Relaxed structures from a DFT study of these cases:
- Ru in place of one W atom in the top plane of the W(100) surface
- Ru in place of one W atom 1.5 Å below the W(100) surface
- Ru in place of one W atom 3.1 Å below the W(100) surface
- Ru in place of one W atom 4.6 Å below the W(100) surface

They can include metastable forms, forms that only their symmetry keeps from distorting, and reference structures, such as a clean host or a free molecule. Many lattices were held, and may come from another functional. Learned potentials proposed many of the starting structures, and made any amorphous part.

A slab (1 Ru and 55 W atoms), relaxed in rev-vdW-DF2 with the first 16 atoms held:
56
Lattice="8.9724 0 0 0 8.9724 0 0 0 23" pbc="T T F"
W 2.243 0 5.5
W 6.729 0 5.5
W 0 2.243 5.5
W 4.486 2.243 5.5
W 2.243 4.486 5.5
W 6.729 4.486 5.5
W 0 6.729 5.5
W 4.486 6.729 5.5
W 0 0 7.086
W 4.486 0 7.086
W 2.243 2.243 7.086
W 6.729 2.243 7.086
W 0 4.486 7.086
W 4.486 4.486 7.086
W 2.243 6.729 7.086
W 6.729 6.729 7.086
W 2.243 -0.001 8.656
W 4.486 2.243 8.66
W 8.971 2.243 8.657
W 2.243 4.487 8.656
W 6.731 4.487 8.66
W 4.483 6.729 8.655
W 8.971 6.729 8.656
W 6.731 8.971 8.66
W 0.001 0 10.249
W 6.727 2.243 10.249
W 0.001 4.486 10.249
W 2.241 6.729 10.25
W 6.728 6.729 10.247
W 4.488 0.003 10.253
W 2.245 2.243 10.255
W 4.488 4.483 10.253
W 2.259 0.004 11.809
W 6.732 0.002 11.819
W 4.474 2.243 11.815
W 8.971 2.243 11.812
W 2.259 4.482 11.809
W 6.732 4.484 11.819
W 4.468 6.729 11.801
W 8.964 6.729 11.812
W 2.22 2.243 13.449
W 6.703 2.243 13.407
W 0.04 4.489 13.426
W 4.498 4.505 13.442
W 2.221 6.729 13.442
W 6.695 6.729 13.424
W 0.04 8.969 13.426
W 4.498 8.954 13.443
W 2.344 0.03 14.842
Ru 4.466 2.244 14.766
W 2.344 4.455 14.842
W 4.357 6.729 14.842
W 6.911 0.013 14.866
W 8.742 2.243 14.871
W 6.911 4.473 14.866
W 8.761 6.729 14.879

A slab (1 Ru and 55 W atoms), relaxed in rev-vdW-DF2 with the first 16 atoms held:
56
Lattice="8.9724 0 0 0 8.9724 0 0 0 23" pbc="T T F"
W 2.243 0 5.5
W 6.729 0 5.5
W 0 2.243 5.5
W 4.486 2.243 5.5
W 2.243 4.486 5.5
W 6.729 4.486 5.5
W 0 6.729 5.5
W 4.486 6.729 5.5
W 0 0 7.086
W 4.486 0 7.086
W 2.243 2.243 7.086
W 6.729 2.243 7.086
W 0 4.486 7.086
W 4.486 4.486 7.086
W 2.243 6.729 7.086
W 6.729 6.729 7.086
W 2.244 0 8.664
W 6.73 0 8.659
W 4.481 2.243 8.663
W 8.971 2.243 8.658
W 2.244 4.487 8.663
W 6.73 4.486 8.659
W 4.484 6.729 8.662
W 8.971 6.729 8.66
W 0.004 0.005 10.248
W 4.486 0.001 10.248
W 6.722 2.243 10.244
W 0.004 4.481 10.248
W 4.486 4.485 10.247
W 2.241 6.729 10.247
W 6.73 6.729 10.242
W 2.24 2.243 10.272
W 2.263 0.012 11.83
W 4.467 2.243 11.825
W 8.935 2.243 11.804
W 2.263 4.475 11.828
W 6.748 4.492 11.814
W 4.472 6.729 11.816
W 8.96 6.729 11.819
W 6.748 8.967 11.814
W 0.041 0.015 13.419
W 4.535 0 13.407
W 6.678 2.243 13.415
W 0.04 4.471 13.419
W 4.534 4.486 13.407
W 2.196 6.729 13.407
W 6.698 6.73 13.413
Ru 2.054 2.244 13.486
W 4.171 2.244 14.809
W 6.973 0.001 14.889
W 8.675 2.244 14.902
W 2.488 4.52 14.864
W 6.972 4.484 14.888
W 4.229 6.73 14.879
W 8.733 6.73 14.888
W 2.49 8.939 14.863

A slab (1 Ru and 55 W atoms), relaxed in rev-vdW-DF2 with the first 16 atoms held:
56
Lattice="8.9724 0 0 0 8.9724 0 0 0 23" pbc="T T F"
W 2.243 0 5.5
W 6.729 0 5.5
W 0 2.243 5.5
W 4.486 2.243 5.5
W 2.243 4.486 5.5
W 6.729 4.486 5.5
W 0 6.729 5.5
W 4.486 6.729 5.5
W 0 0 7.086
W 4.486 0 7.086
W 2.243 2.243 7.086
W 6.729 2.243 7.086
W 0 4.486 7.086
W 4.486 4.486 7.086
W 2.243 6.729 7.086
W 6.729 6.729 7.086
W 2.245 0 8.653
W 6.73 0 8.658
W 0.003 2.246 8.656
W 4.482 2.246 8.658
W 2.246 4.486 8.682
W 6.729 4.486 8.651
W 0.003 6.726 8.656
W 4.482 6.726 8.659
W 0.005 0 10.244
W 4.485 0 10.248
W 2.242 2.239 10.244
W 6.728 2.246 10.247
W 4.492 4.486 10.249
W 8.971 4.486 10.248
W 2.242 6.733 10.244
W 6.728 6.726 10.247
W 2.261 0 11.81
W 6.744 0 11.814
W 4.462 2.256 11.817
W 8.965 2.252 11.809
Ru 2.253 4.486 11.825
W 6.747 4.486 11.812
W 4.462 6.717 11.817
W 8.965 6.72 11.809
W 0.045 0 13.4
W 4.524 0 13.416
W 2.192 2.236 13.419
W 6.695 2.25 13.418
W 0.041 4.486 13.432
W 4.552 4.486 13.432
W 2.192 6.737 13.419
W 6.695 6.722 13.419
W 2.492 0.001 14.883
W 6.994 -0.001 14.883
W 8.748 2.216 14.877
W 4.226 2.259 14.874
W 2.476 4.487 14.854
W 6.982 4.485 14.88
W 4.225 6.715 14.874
W 8.748 6.755 14.877

A slab (1 Ru and 55 W atoms), relaxed in rev-vdW-DF2 with the first 16 atoms held:
56
Lattice="8.9724 0 0 0 8.9724 0 0 0 23" pbc="T T F"
W 2.243 0 5.5
W 6.729 0 5.5
W 0 2.243 5.5
W 4.486 2.243 5.5
W 2.243 4.486 5.5
W 6.729 4.486 5.5
W 0 6.729 5.5
W 4.486 6.729 5.5
W 0 0 7.086
W 4.486 0 7.086
W 2.243 2.243 7.086
W 6.729 2.243 7.086
W 0 4.486 7.086
W 4.486 4.486 7.086
W 2.243 6.729 7.086
W 6.729 6.729 7.086
W 2.245 0.005 8.645
W 2.245 4.481 8.645
W 4.49 6.729 8.647
W 8.963 6.729 8.645
W -0.001 2.243 8.66
W 4.483 2.243 8.658
W 6.731 4.488 8.659
W 6.731 8.971 8.659
W 2.241 2.243 10.242
W 6.726 2.243 10.243
W 0.018 4.502 10.241
W 4.472 4.503 10.239
Ru 2.235 6.729 10.227
W 6.727 6.729 10.241
W 0.018 8.956 10.241
W 4.472 8.955 10.239
W 2.261 0.007 11.819
W 4.467 2.243 11.811
W 8.959 2.243 11.81
W 2.261 4.479 11.819
W 6.744 4.489 11.812
W 4.474 6.729 11.822
W 8.949 6.729 11.821
W 6.744 8.97 11.812
W 0.042 0 13.404
W 4.526 0.002 13.407
W 2.2 2.243 13.418
W 6.69 2.243 13.408
W 0.042 4.486 13.404
W 4.526 4.484 13.407
W 2.205 6.729 13.379
W 6.684 6.729 13.415
W 4.236 2.243 14.88
W 8.723 2.243 14.882
W 2.491 4.503 14.877
W 6.982 4.489 14.881
W 4.219 6.729 14.881
W 8.726 6.729 14.873
W 2.491 8.956 14.877
W 6.982 8.97 14.881
